Relaxed structures: CsLuTe2

One point defect at a time was put into CsLuTe2: Cs vacancy; Te interstitial. The perfect cell has 28 atoms. Its lattice was held, and the atoms relaxed.

CsLuTe2 (R-3m), relaxed in r2SCAN:
{"group": "R-3m", "cell": {"a": 4.463, "c": 26.681}, "sites": [["Cs", "3a", 0, 0, 0], ["Lu", "3b", 0, 0, 0.5], ["Te", "6c", 0, 0, 0.2288]]}

CsLuTe2 (R-3m), relaxed in r2SCAN+D4:
{"group": "R-3m", "cell": {"a": 4.445, "c": 26.603}, "sites": [["Cs", "3a", 0, 0, 0], ["Lu", "3b", 0, 0, 0.5], ["Te", "6c", 0, 0, 0.229]]}

A neutral Cs vacancy in CsLuTe2 (R-3m), 28-atom cell, relaxed in r2SCAN:
{"group": "R-3", "cell": {"a": 11.809, "c": 26.681}, "sites": [["Cs", "18f", 0.0577, 0.8053, 0.6667], ["Lu", "3b", 0, 0, 0.5], ["Lu", "18f", 0.0453, 0.8078, 0.1675], ["Te", "6c", 0, 0, 0.2308], ["Te", "18f", 0.0454, 0.812, 0.8943], ["Te", "18f", 0.0487, 0.8109, 0.4378]]}

A neutral Cs vacancy in CsLuTe2 (R-3m), 28-atom cell, relaxed in PBEsol:
{"group": "R-3", "cell": {"a": 11.625, "c": 26.247}, "sites": [["Cs", "18f", 0.0575, 0.2519, 0.6668], ["Lu", "3b", 0, 0, 0.5], ["Lu", "18f", 0.045, 0.2377, 0.1676], ["Te", "6c", 0, 0, 0.2315], ["Te", "18f", 0.0449, 0.2326, 0.8952], ["Te", "18f", 0.0486, 0.2377, 0.4369]]}

A neutral Cs vacancy in CsLuTe2 (R-3m), 28-atom cell, relaxed in r2SCAN+D4:
{"group": "R-3", "cell": {"a": 11.759, "c": 26.603}, "sites": [["Cs", "18f", 0.0577, 0.2523, 0.6667], ["Lu", "3b", 0, 0, 0.5], ["Lu", "18f", 0.0452, 0.2375, 0.1675], ["Te", "6c", 0, 0, 0.2311], ["Te", "18f", 0.0453, 0.233, 0.8946], ["Te", "18f", 0.0487, 0.2378, 0.4375]]}

A neutral Te interstitial in CsLuTe2 (R-3m), 28-atom cell, relaxed in r2SCAN:
29
Lattice="-2.2317 6.4425 -8.8938 -4.4635 -5.154 -8.8938 -6.6952 1.2885 8.8938" pbc="T T T"
Te -6.81 1.326 -11.604
Cs -6.294 -1.441 -9.343
Cs -8.751 3.049 -9.14
Cs -13.256 2.455 -8.824
Cs -4.453 2.553 -8.847
Te -8.19 -1.333 -6.544
Te -9.533 1.051 -6.517
Te -4.43 -0.051 -6.164
Te -6.706 3.873 -6.089
Te -6.549 -4.115 -6.029
Te -2.275 3.767 -6.039
Te -11.227 3.923 -6.026
Lu -6.915 1.141 -4.759
Lu -4.488 -2.541 -4.411
Lu -2.256 1.183 -4.439
Lu -4.483 4.938 -4.368
Lu -8.88 -3.027 -4.299
Lu -11.376 1.346 -4.287
Lu -8.965 5.039 -4.346
Te -10.989 -1.398 -3.004
Te -6.761 -1.219 -2.91
Te -8.968 2.445 -2.773
Te -4.551 2.38 -2.842
Te -2.253 -1.332 -2.691
Te -6.665 6.17 -2.616
Cs -8.892 -0.064 0.001
Cs -4.41 0.112 0.084
Cs -6.702 3.658 0.088
Te -6.727 1.077 2.874

A neutral Te interstitial in CsLuTe2 (R-3m), 28-atom cell, relaxed in PBEsol:
29
Lattice="-2.1969 6.3418 -8.7491 -4.3937 -5.0735 -8.7491 -6.5906 1.2684 8.7491" pbc="T T T"
Te -6.725 1.332 -11.403
Cs -6.232 -1.405 -9.221
Cs -8.612 3.019 -8.987
Cs -13.044 2.423 -8.683
Cs -4.377 2.515 -8.711
Te -8.042 -1.323 -6.427
Te -9.42 1.05 -6.432
Te -4.36 -0.046 -6.1
Te -6.433 -4.051 -5.951
Te -2.235 3.711 -5.965
Te -6.605 3.818 -6.02
Te -11.047 3.864 -5.95
Lu -6.833 1.113 -4.715
Lu -2.219 1.166 -4.368
Lu -4.415 -2.482 -4.341
Lu -4.414 4.848 -4.297
Lu -8.82 4.958 -4.269
Lu -8.722 -3.006 -4.2
Lu -11.206 1.332 -4.193
Te -10.804 -1.38 -2.941
Te -6.653 -1.18 -2.843
Te -4.506 2.319 -2.793
Te -8.816 2.398 -2.709
Te -2.213 -1.307 -2.626
Te -6.552 6.039 -2.531
Cs -8.753 -0.063 0.008
Cs -4.331 0.112 0.089
Cs -6.587 3.583 0.106
Te -6.609 1.063 2.814

A neutral Te interstitial in CsLuTe2 (R-3m), 28-atom cell, relaxed in r2SCAN+D4:
29
Lattice="-2.2223 6.4152 -8.8675 -4.4446 -5.1322 -8.8675 -6.6669 1.283 8.8675" pbc="T T T"
Te -6.783 1.321 -11.559
Cs -6.257 -1.435 -9.309
Cs -8.712 3.051 -9.107
Cs -13.199 2.449 -8.801
Cs -4.432 2.542 -8.822
Te -8.16 -1.334 -6.533
Te -9.502 1.046 -6.509
Te -4.411 -0.051 -6.154
Te -6.676 3.859 -6.077
Te -6.517 -4.102 -6.018
Te -2.266 3.75 -6.028
Te -11.18 3.909 -6.014
Lu -6.89 1.137 -4.753
Lu -4.469 -2.529 -4.396
Lu -2.246 1.178 -4.425
Lu -4.462 4.916 -4.351
Lu -8.838 -3.018 -4.285
Lu -11.33 1.34 -4.274
Lu -8.926 5.019 -4.33
Te -10.94 -1.395 -2.991
Te -6.734 -1.209 -2.9
Te -8.93 2.432 -2.761
Te -4.534 2.368 -2.827
Te -2.243 -1.326 -2.674
Te -6.634 6.142 -2.596
Cs -8.854 -0.065 -0.001
Cs -4.392 0.114 0.084
Cs -6.682 3.635 0.087
Te -6.699 1.071 2.86
